Relaxed structures from a DFT study of Mn on Al's site at the 1/2⟨110⟩ edge dislocation in Al (Fm-3m)

They can include metastable forms and reference structures, such as a clean host or a free molecule. Learned potentials proposed many of the starting structures, and made any amorphous part.

The defect in the dipole's cell (Al743Mn, net moment 1.2 μB), relaxed in PBEsol with the first 506 atoms held:
744
Lattice="44.2214 0 0 0.0733 27.8419 2.4589 0 0 9.8355" pbc="T T T"
Al 5.705 1.381 0.748
Al 17.616 1.38 0.744
Al 8.663 1.494 0.717
Al 11.652 1.538 0.703
Al 14.649 1.497 0.713
Al 29.39 0.795 0.841
Al 26.454 0.918 0.82
Al 23.516 1.069 0.798
Al 44.054 1.094 0.795
Al 2.763 1.239 0.775
Al 20.571 1.227 0.774
Al 29.549 7.71 0.784
Al 32.38 7.662 0.786
Al 35.214 7.672 0.785
Al 38.047 7.735 0.78
Al 26.724 7.805 0.781
Al 40.875 7.838 0.775
Al 23.913 7.932 0.781
Al 43.688 7.966 0.775
Al 2.254 8.104 0.787
Al 21.132 8.079 0.795
Al 18.395 8.247 0.841
Al 4.997 8.258 0.827
Al 7.69 8.405 0.917
Al 15.707 8.394 0.939
Al 10.361 8.413 1.019
Al 13.035 8.398 1.031
Al 7.086 3.719 1.524
Al 16.238 3.718 1.517
Al 10.112 3.793 1.476
Al 13.195 3.79 1.47
Al 33.798 3.027 1.644
Al 27.994 3.139 1.628
Al 30.898 3.052 1.641
Al 36.697 3.073 1.636
Al 39.597 3.172 1.621
Al 25.085 3.265 1.61
Al 42.499 3.298 1.605
Al 1.188 3.435 1.587
Al 22.164 3.411 1.589
Al 4.118 3.578 1.564
Al 19.221 3.568 1.561
Al 30.992 10.008 1.591
Al 28.193 10.083 1.593
Al 25.406 10.202 1.598
Al 0.751 10.38 1.605
Al 22.637 10.352 1.61
Al 3.505 10.539 1.625
Al 19.889 10.521 1.634
Al 25.61 17.272 1.602
Al 22.864 17.443 1.628
Al 20.097 17.596 1.641
Al 6.101 17.719 1.649
Al 17.312 17.719 1.646
Al 8.904 17.8 1.65
Al 11.71 17.828 1.65
Al 14.514 17.8 1.649
Al 6.241 10.697 1.658
Al 17.155 10.689 1.668
Al 8.977 10.79 1.696
Al 11.7 10.8 1.716
Al 14.421 10.78 1.704
Al 11.655 6.036 2.095
Al 8.524 6.027 2.199
Al 14.783 6.018 2.173
Al 5.454 5.922 2.335
Al 17.883 5.912 2.322
Al 32.364 5.342 2.441
Al 29.497 5.393 2.436
Al 35.23 5.352 2.439
Al 38.097 5.42 2.431
Al 26.625 5.492 2.425
Al 40.967 5.527 2.42
Al 23.745 5.62 2.411
Al 43.842 5.652 2.407
Al 2.512 5.784 2.388
Al 20.845 5.761 2.386
Al 26.855 12.482 2.41
Al 24.095 12.63 2.425
Al 21.346 12.799 2.448
Al 24.37 19.717 2.442
Al 22.008 26.727 2.445
Al 4.394 26.88 2.424
Al 19.069 26.879 2.423
Al 7.321 27.003 2.404
Al 16.133 27.007 2.401
Al 4.802 12.976 2.467
Al 18.598 12.964 2.473
Al 7.563 13.094 2.491
Al 10.326 13.146 2.512
Al 13.083 13.143 2.515
Al 15.841 13.085 2.497
Al 21.592 19.866 2.459
Al 18.784 19.995 2.46
Al 7.463 20.091 2.46
Al 10.297 20.148 2.455
Al 13.13 20.15 2.454
Al 15.961 20.096 2.456
Al 27.911 26.417 2.5
Al 24.955 26.569 2.469
Al 22.045 1.147 3.245
Al 1.297 1.166 3.244
Al 4.233 1.311 3.221
Al 19.095 1.305 3.219
Al 7.181 1.444 3.191
Al 16.135 1.446 3.186
Al 10.153 1.526 3.166
Al 13.155 1.528 3.164
Al 30.964 7.679 3.245
Al 33.797 7.66 3.245
Al 36.631 7.697 3.241
Al 28.135 7.753 3.241
Al 39.463 7.782 3.236
Al 25.316 7.866 3.239
Al 42.284 7.9 3.233
Al 0.865 8.034 3.237
Al 22.517 8.003 3.244
Al 25.527 14.91 3.235
Al 30.859 0.752 3.307
Al 27.922 0.852 3.29
Al 24.986 0.992 3.268
Al 3.632 8.179 3.261
Al 19.757 8.16 3.271
Al 6.349 8.34 3.325
Al 17.047 8.333 3.343
Al 22.78 15.08 3.26
Al 20.027 15.244 3.281
Al 6.145 15.385 3.292
Al 17.263 15.379 3.293
Al 8.927 15.467 3.3
Al 11.709 15.494 3.305
Al 14.488 15.464 3.302
Al 26.151 21.96 3.344
Al 23.22 22.108 3.301
Al 20.329 22.245 3.282
Al 5.983 22.359 3.272
Al 8.851 22.444 3.263
Al 14.583 22.448 3.261
Al 17.453 22.364 3.269
Al 11.717 22.477 3.258
Al 9.027 8.428 3.433
Al 11.697 8.394 3.499
Al 14.37 8.41 3.452
Al 11.652 3.796 3.923
Al 2.65 3.506 4.036
Al 20.697 3.488 4.035
Al 17.735 3.647 4
Al 5.596 3.651 4.005
Al 8.59 3.769 3.958
Al 14.726 3.768 3.95
Al 32.348 3.03 4.102
Al 35.247 3.042 4.1
Al 29.447 3.089 4.094
Al 38.147 3.118 4.088
Al 26.541 3.199 4.078
Al 41.047 3.233 4.072
Al 23.627 3.337 4.059
Al 43.952 3.366 4.055
Al 29.592 10.04 4.051
Al 26.798 10.138 4.054
Al 24.019 10.274 4.062
Al 21.261 10.434 4.079
Al 2.13 10.458 4.072
Al 4.874 10.62 4.099
Al 18.521 10.609 4.109
Al 15.787 10.747 4.146
Al 7.609 10.757 4.136
Al 24.239 17.359 4.075
Al 21.483 17.522 4.095
Al 18.706 17.662 4.103
Al 7.502 17.765 4.108
Al 10.307 17.821 4.109
Al 13.113 17.821 4.108
Al 15.914 17.766 4.107
Al 24.828 24.307 4.126
Al 21.895 24.46 4.102
Al 4.472 24.598 4.084
Al 18.979 24.6 4.082
Al 7.372 24.71 4.068
Al 16.072 24.715 4.065
Al 10.271 24.779 4.057
Al 13.17 24.782 4.056
Al 10.341 10.801 4.169
Al 13.059 10.794 4.173
Al 10.096 6.039 4.586
Al 13.213 6.032 4.57
Al 6.968 5.985 4.738
Al 16.353 5.978 4.715
Al 19.376 5.836 4.822
Al 3.973 5.853 4.828
Al 11.724 27.094 4.846
Al 33.797 5.339 4.899
Al 28.062 5.438 4.89
Al 30.931 5.361 4.898
Al 36.663 5.38 4.894
Al 39.532 5.47 4.885
Al 25.187 5.554 4.878
Al 42.403 5.588 4.873
Al 1.063 5.718 4.858
Al 22.299 5.689 4.859
Al 28.239 12.423 4.863
Al 25.473 12.552 4.875
Al 22.72 12.714 4.894
Al 3.424 12.899 4.914
Al 19.973 12.884 4.919
Al 6.181 13.042 4.938
Al 17.221 13.032 4.944
Al 25.742 19.634 4.881
Al 22.986 19.793 4.912
Al 20.191 19.933 4.919
Al 6.047 20.046 4.921
Al 17.374 20.05 4.917
Al 8.88 20.126 4.916
Al 14.546 20.129 4.914
Al 11.713 20.156 4.913
Al 26.432 26.49 4.943
Al 23.481 26.648 4.915
Al 2.931 26.811 4.892
Al 20.538 26.804 4.893
Al 5.857 26.946 4.872
Al 17.601 26.947 4.871
Al 8.787 27.05 4.854
Al 14.664 27.054 4.852
Al 8.945 13.128 4.961
Al 14.462 13.121 4.967
Al 11.705 13.151 4.976
Al 8.663 1.494 5.635
Al 11.652 1.538 5.621
Al 14.649 1.497 5.631
Al 26.454 0.919 5.738
Al 23.516 1.069 5.716
Al 44.054 1.094 5.713
Al 2.763 1.239 5.692
Al 20.571 1.227 5.692
Al 5.705 1.381 5.666
Al 17.616 1.38 5.662
Al 29.549 7.71 5.702
Al 32.38 7.662 5.704
Al 35.214 7.672 5.702
Al 38.047 7.735 5.698
Al 26.724 7.805 5.698
Al 40.875 7.838 5.693
Al 23.913 7.932 5.698
Al 43.688 7.966 5.693
Al 2.254 8.104 5.704
Al 21.132 8.079 5.712
Al 4.997 8.258 5.745
Al 26.903 14.833 5.681
Al 24.154 14.994 5.707
Al 21.405 15.164 5.73
Al 4.758 15.325 5.746
Al 18.647 15.317 5.747
Al 21.772 22.178 5.749
Al 4.548 22.304 5.736
Al 18.89 22.308 5.734
Al 7.418 22.407 5.726
Al 16.018 22.412 5.723
Al 10.284 22.468 5.719
Al 13.15 22.47 5.718
Al 29.39 0.795 5.759
Al 18.395 8.247 5.759
Al 7.69 8.405 5.835
Al 7.536 15.433 5.756
Al 15.876 15.428 5.757
Al 10.318 15.488 5.762
Al 13.099 15.486 5.763
Al 24.678 22.036 5.776
Al 10.361 8.413 5.937
Al 13.035 8.397 5.948
Al 15.707 8.394 5.856
Al 7.086 3.719 6.442
Al 16.238 3.718 6.435
Al 10.112 3.792 6.393
Al 13.195 3.789 6.388
Al 27.994 3.139 6.546
Al 39.597 3.172 6.539
Al 25.085 3.265 6.528
Al 42.499 3.298 6.522
Al 1.188 3.435 6.505
Al 22.164 3.411 6.507
Al 4.118 3.578 6.481
Al 19.221 3.568 6.479
Al 30.992 10.008 6.509
Al 28.193 10.083 6.511
Al 25.406 10.202 6.516
Al 0.751 10.38 6.522
Al 22.637 10.352 6.528
Al 3.505 10.539 6.543
Al 25.61 17.272 6.52
Al 22.864 17.443 6.545
Al 20.435 24.532 6.55
Al 5.922 24.658 6.534
Al 17.525 24.662 6.532
Al 8.822 24.752 6.52
Al 11.72 24.79 6.514
Al 14.621 24.756 6.518
Al 33.798 3.027 6.561
Al 30.898 3.052 6.558
Al 36.697 3.073 6.554
Al 19.889 10.521 6.552
Al 6.241 10.697 6.576
Al 17.155 10.689 6.586
Al 8.977 10.79 6.614
Al 11.7 10.8 6.634
Al 14.421 10.78 6.622
Al 20.097 17.596 6.559
Al 6.101 17.719 6.567
Al 17.312 17.719 6.564
Al 8.904 17.8 6.567
Al 11.71 17.828 6.567
Al 14.514 17.8 6.566
Al 26.307 24.227 6.601
Al 23.359 24.385 6.572
Al 11.655 6.036 7.013
Al 8.525 6.027 7.116
Al 14.782 6.018 7.09
Al 17.883 5.912 7.24
Al 38.097 5.42 7.349
Al 26.625 5.492 7.343
Al 40.967 5.527 7.338
Al 23.745 5.62 7.328
Al 43.842 5.652 7.325
Al 2.512 5.784 7.306
Al 20.845 5.761 7.304
Al 5.454 5.922 7.253
Al 26.855 12.481 7.327
Al 24.095 12.63 7.343
Al 4.394 26.88 7.342
Al 19.069 26.879 7.341
Al 7.321 27.003 7.321
Al 16.133 27.007 7.319
Al 10.255 27.081 7.307
Al 13.195 27.084 7.307
Al 32.364 5.342 7.358
Al 29.497 5.393 7.354
Al 35.23 5.352 7.356
Al 21.346 12.799 7.365
Al 4.802 12.976 7.385
Al 18.598 12.964 7.391
Al 7.563 13.094 7.408
Al 10.326 13.146 7.43
Al 13.083 13.143 7.433
Al 15.841 13.085 7.415
Al 24.37 19.717 7.36
Al 21.592 19.866 7.376
Al 18.784 19.995 7.377
Al 7.463 20.091 7.377
Al 10.297 20.148 7.373
Al 13.13 20.15 7.372
Al 15.961 20.096 7.374
Al 27.911 26.417 7.418
Al 24.955 26.569 7.387
Al 22.008 26.727 7.363
Al 4.233 1.311 8.139
Al 19.095 1.305 8.136
Al 7.181 1.444 8.108
Al 16.135 1.446 8.104
Al 10.153 1.526 8.083
Al 13.154 1.528 8.081
Al 30.859 0.752 8.224
Al 27.922 0.852 8.207
Al 24.986 0.992 8.185
Al 22.045 1.147 8.163
Al 1.297 1.166 8.161
Al 30.964 7.68 8.162
Al 33.797 7.66 8.162
Al 36.631 7.697 8.159
Al 28.135 7.753 8.158
Al 39.463 7.782 8.153
Al 25.316 7.866 8.156
Al 42.284 7.9 8.15
Al 0.865 8.034 8.155
Al 22.518 8.003 8.161
Al 3.632 8.179 8.178
Al 19.757 8.159 8.188
Al 6.349 8.34 8.242
Al 25.527 14.91 8.153
Al 22.78 15.08 8.178
Al 20.027 15.244 8.198
Al 6.145 15.385 8.21
Al 17.263 15.379 8.211
Al 8.927 15.467 8.218
Al 11.709 15.494 8.223
Al 14.488 15.464 8.22
Al 23.22 22.108 8.219
Al 20.329 22.245 8.2
Al 5.983 22.359 8.19
Al 8.851 22.444 8.18
Al 14.583 22.448 8.178
Al 17.453 22.364 8.187
Al 11.717 22.477 8.176
Al 17.047 8.334 8.26
Al 26.151 21.96 8.262
Al 9.026 8.428 8.35
Al 11.697 8.394 8.416
Al 14.37 8.41 8.369
Al 11.652 3.796 8.841
Al 17.735 3.647 8.917
Al 5.597 3.651 8.922
Al 8.59 3.769 8.875
Al 14.726 3.768 8.867
Al 32.348 3.03 9.02
Al 35.247 3.042 9.017
Al 29.447 3.089 9.011
Al 38.147 3.118 9.005
Al 26.541 3.199 8.996
Al 41.047 3.233 8.989
Al 23.627 3.337 8.976
Al 43.952 3.366 8.972
Al 2.649 3.506 8.953
Al 20.697 3.488 8.953
Al 29.592 10.04 8.968
Al 26.798 10.138 8.971
Al 24.019 10.274 8.979
Al 21.261 10.434 8.996
Al 2.13 10.458 8.99
Al 4.874 10.62 9.017
Al 18.522 10.609 9.026
Al 24.239 17.359 8.993
Al 21.483 17.522 9.012
Al 18.706 17.662 9.021
Al 7.502 17.765 9.025
Al 10.307 17.821 9.026
Al 13.113 17.821 9.025
Al 15.914 17.766 9.024
Al 24.828 24.307 9.044
Al 21.895 24.46 9.019
Al 4.472 24.598 9.001
Al 18.979 24.6 8.999
Al 7.372 24.71 8.985
Al 16.072 24.715 8.983
Al 10.271 24.779 8.975
Al 13.17 24.782 8.974
Al 15.787 10.747 9.063
Al 7.609 10.757 9.053
Al 10.341 10.801 9.086
Al 13.059 10.794 9.09
Al 10.095 6.039 9.503
Al 13.213 6.032 9.488
Al 16.352 5.978 9.631
Al 19.376 5.836 9.739
Al 3.973 5.853 9.745
Al 6.968 5.985 9.654
Al 33.797 5.339 9.816
Al 28.062 5.438 9.807
Al 30.931 5.361 9.815
Al 36.663 5.38 9.811
Al 39.532 5.47 9.802
Al 25.187 5.554 9.795
Al 42.403 5.588 9.79
Al 1.063 5.718 9.775
Al 22.299 5.689 9.777
Al 28.239 12.423 9.78
Al 25.473 12.552 9.792
Al 22.72 12.714 9.812
Al 3.424 12.899 9.832
Al 19.973 12.884 9.837
Al 25.742 19.634 9.798
Al 22.986 19.793 9.829
Al 20.191 19.933 9.836
Al 6.047 20.046 9.838
Al 17.374 20.05 9.834
Al 8.88 20.126 9.833
Al 14.546 20.129 9.831
Al 11.713 20.156 9.83
Al 23.481 26.648 9.833
Al 2.931 26.811 9.81
Al 20.538 26.804 9.81
Al 5.857 26.946 9.79
Al 17.601 26.948 9.788
Al 8.787 27.05 9.771
Al 11.724 27.094 9.764
Al 14.664 27.054 9.77
Al 6.181 13.042 9.855
Al 17.221 13.032 9.861
Al 8.945 13.128 9.878
Al 14.462 13.122 9.884
Al 11.705 13.151 9.893
Al 26.432 26.49 9.86
Al 26.903 14.833 10.599
Al 24.154 14.994 10.624
Al 21.405 15.164 10.648
Al 7.418 22.407 10.643
Al 16.018 22.412 10.64
Al 10.284 22.468 10.636
Al 13.15 22.47 10.635
Al 4.758 15.325 10.664
Al 18.647 15.317 10.664
Al 7.536 15.433 10.673
Al 15.876 15.428 10.674
Al 10.318 15.488 10.68
Al 13.099 15.486 10.681
Al 24.677 22.036 10.693
Al 21.772 22.178 10.667
Al 4.548 22.304 10.654
Al 18.89 22.308 10.651
Al 17.525 24.662 11.449
Al 8.822 24.751 11.437
Al 11.72 24.79 11.431
Al 14.621 24.756 11.435
Al 26.307 24.227 11.519
Al 23.359 24.385 11.489
Al 20.435 24.532 11.468
Al 5.922 24.658 11.452
Al 10.255 27.081 12.225
Al 13.195 27.084 12.224
Al 35.275 0.733 0.849
Al 38.196 0.818 0.832
Al 41.119 0.942 0.811
Al 32.335 0.723 0.851
Al 31.097 17.039 1.536
Al 33.832 17.036 1.538
Al 33.798 9.993 1.589
Al 36.605 10.027 1.591
Al 39.402 10.113 1.593
Al 42.194 10.239 1.594
Al 28.351 17.112 1.569
Al 36.55 17.106 1.571
Al 39.23 17.22 1.589
Al 41.97 17.316 1.628
Al 0.517 17.463 1.638
Al 3.302 17.6 1.646
Al 32.512 19.425 2.204
Al 35.249 19.451 2.231
Mn 37.806 19.31 2.318
Al 29.81 19.412 2.293
Al 32.408 12.33 2.393
Al 35.192 12.339 2.397
Al 29.628 12.379 2.399
Al 37.967 12.428 2.402
Al 40.738 12.519 2.413
Al 43.509 12.658 2.425
Al 2.046 12.821 2.444
Al 27.112 19.547 2.392
Al 40.377 19.6 2.423
Al 1.466 26.738 2.442
Al 43.206 19.736 2.456
Al 1.801 19.869 2.465
Al 4.629 19.992 2.463
Al 30.88 26.312 2.528
Al 33.89 26.265 2.534
Al 36.866 26.296 2.52
Al 39.799 26.42 2.484
Al 42.754 26.592 2.463
Al 31.042 14.691 3.19
Al 33.796 14.667 3.184
Al 36.558 14.737 3.198
Al 28.283 14.772 3.21
Al 39.316 14.837 3.221
Al 42.082 14.929 3.246
Al 33.806 0.717 3.312
Al 36.738 0.769 3.302
Al 39.66 0.878 3.279
Al 42.585 1.017 3.26
Al 0.61 15.101 3.266
Al 3.371 15.257 3.281
Al 41.528 21.966 3.309
Al 0.225 22.111 3.293
Al 3.109 22.242 3.282
Al 38.482 21.659 3.379
Al 29.19 21.823 3.461
Al 32.305 21.785 3.597
Al 35.332 21.816 3.62
Al 32.395 9.992 4.048
Al 35.2 10 4.048
Al 38.005 10.062 4.047
Al 32.443 17.02 3.991
Al 35.145 17.018 4.002
Al 29.719 17.063 4.009
Al 26.98 17.187 4.045
Al 37.882 17.151 3.966
Al 40.803 10.169 4.051
Al 43.586 10.307 4.056
Al 40.649 17.189 4.067
Al 43.373 17.378 4.093
Al 1.912 17.535 4.101
Al 4.7 17.665 4.107
Al 39.893 24.126 4.125
Al 42.863 24.317 4.117
Al 1.564 24.464 4.098
Al 30.805 24.045 4.214
Al 33.844 24.044 4.25
Al 36.954 24.005 4.189
Al 27.792 24.15 4.164
Al 33.835 19.433 4.645
Al 36.519 19.462 4.595
Al 31.146 19.406 4.698
Al 39.138 19.431 4.796
Al 28.457 19.463 4.808
Al 31.016 12.346 4.856
Al 33.797 12.325 4.853
Al 36.58 12.358 4.853
Al 39.356 12.45 4.86
Al 42.128 12.582 4.879
Al 0.668 12.739 4.894
Al 41.836 19.643 4.896
Al 0.402 19.804 4.92
Al 3.216 19.933 4.923
Al 41.271 26.5 4.921
Al 44.22 26.664 4.909
Al 32.367 26.293 5.003
Al 35.385 26.28 4.992
Al 29.39 26.357 4.977
Al 38.338 26.367 4.959
Al 32.416 14.669 5.644
Al 35.175 14.672 5.649
Al 41.123 0.948 5.728
Al 29.659 14.721 5.659
Al 37.939 14.737 5.66
Al 40.703 14.854 5.697
Al 43.457 15.018 5.72
Al 1.991 15.18 5.734
Al 1.669 22.179 5.745
Al 32.332 0.724 5.771
Al 35.272 0.733 5.768
Al 38.198 0.815 5.752
Al 27.65 21.885 5.848
Al 40.024 21.865 5.784
Al 42.985 22.034 5.75
Al 30.758 21.791 6.003
Al 36.981 21.778 5.983
Al 33.842 21.78 6.1
Al 36.527 17.053 6.412
Al 33.798 9.989 6.507
Al 36.604 10.027 6.507
Al 39.405 10.113 6.509
Al 42.197 10.233 6.512
Al 31.085 17.033 6.457
Al 33.8 17.014 6.45
Al 28.347 17.112 6.487
Al 39.256 17.136 6.468
Al 41.995 17.299 6.546
Al 3.02 24.534 6.549
Al 0.525 17.458 6.557
Al 3.306 17.6 6.562
Al 29.296 24.082 6.647
Al 38.435 24.091 6.627
Al 41.389 24.239 6.568
Al 0.11 24.395 6.562
Al 32.337 24.026 6.711
Al 35.418 24.008 6.681
Al 32.478 19.418 7.126
Al 35.158 19.405 7.097
Al 29.798 19.413 7.215
Al 32.407 12.328 7.313
Al 35.189 12.331 7.315
Al 29.628 12.379 7.319
Al 37.969 12.399 7.318
Al 40.744 12.506 7.332
Al 43.508 12.661 7.345
Al 37.81 19.409 7.256
Al 27.106 19.546 7.31
Al 2.045 12.821 7.364
Al 40.486 19.577 7.368
Al 43.236 19.732 7.377
Al 1.812 19.868 7.382
Al 4.63 19.992 7.382
Al 36.864 26.312 7.443
Al 39.812 26.44 7.4
Al 42.752 26.59 7.37
Al 1.466 26.739 7.357
Al 30.879 26.31 7.454
Al 33.883 26.269 7.462
Al 31.041 14.693 8.109
Al 33.797 14.663 8.099
Al 36.558 14.691 8.109
Al 28.28 14.771 8.128
Al 39.325 14.779 8.139
Al 33.802 0.718 8.229
Al 36.736 0.769 8.221
Al 39.659 0.878 8.2
Al 42.588 1.02 8.181
Al 42.074 14.947 8.168
Al 0.607 15.107 8.187
Al 3.371 15.257 8.198
Al 41.561 21.986 8.215
Al 0.235 22.117 8.206
Al 3.113 22.243 8.2
Al 38.584 21.824 8.333
Al 29.187 21.826 8.377
Al 35.491 21.718 8.529
Al 32.335 21.77 8.534
Al 32.461 17.026 8.912
Al 35.177 17.001 8.912
Al 37.898 17.043 8.89
Al 29.723 17.063 8.93
Al 32.395 9.993 8.967
Al 35.202 10.005 8.968
Al 38.005 10.064 8.967
Al 40.801 10.173 8.97
Al 43.586 10.308 8.975
Al 26.981 17.186 8.963
Al 40.601 17.235 8.991
Al 43.35 17.393 9.017
Al 1.908 17.533 9.02
Al 4.699 17.664 9.025
Al 42.876 24.333 9.024
Al 1.571 24.469 9.016
Al 30.81 24.035 9.136
Al 36.946 24.018 9.122
Al 27.793 24.151 9.08
Al 39.933 24.179 9.055
Al 33.913 23.991 9.16
Al 31.149 19.405 9.624
Al 33.839 19.419 9.57
Al 36.502 19.293 9.694
Al 28.457 19.463 9.724
Al 31.019 12.35 9.774
Al 33.8 12.331 9.773
Al 36.582 12.368 9.777
Al 39.352 12.456 9.788
Al 42.124 12.591 9.798
Al 0.666 12.743 9.812
Al 41.826 19.679 9.835
Al 0.399 19.802 9.841
Al 3.215 19.932 9.842
Al 41.286 26.517 9.848
Al 44.224 26.668 9.824
Al 39.088 19.526 9.867
Al 32.385 26.272 9.915
Al 35.383 26.278 9.913
Al 29.391 26.355 9.894
Al 38.337 26.361 9.886
Al 29.663 14.725 10.575
Al 32.426 14.681 10.56
Al 35.181 14.682 10.57
Al 37.938 14.783 10.596
Al 40.693 14.873 10.617
Al 43.447 15.029 10.634
Al 1.989 15.182 10.651
Al 40.12 21.927 10.707
Al 43.018 22.058 10.671
Al 1.672 22.179 10.664
Al 27.649 21.884 10.765
Al 37.072 21.614 10.917
Al 30.753 21.792 10.917
Al 33.884 21.765 10.993
Al 38.423 24.024 11.54
Al 41.412 24.257 11.507
Al 0.11 24.399 11.481
Al 3.019 24.533 11.469
Al 32.343 24.019 11.609
Al 35.457 23.974 11.595
Al 29.29 24.085 11.566
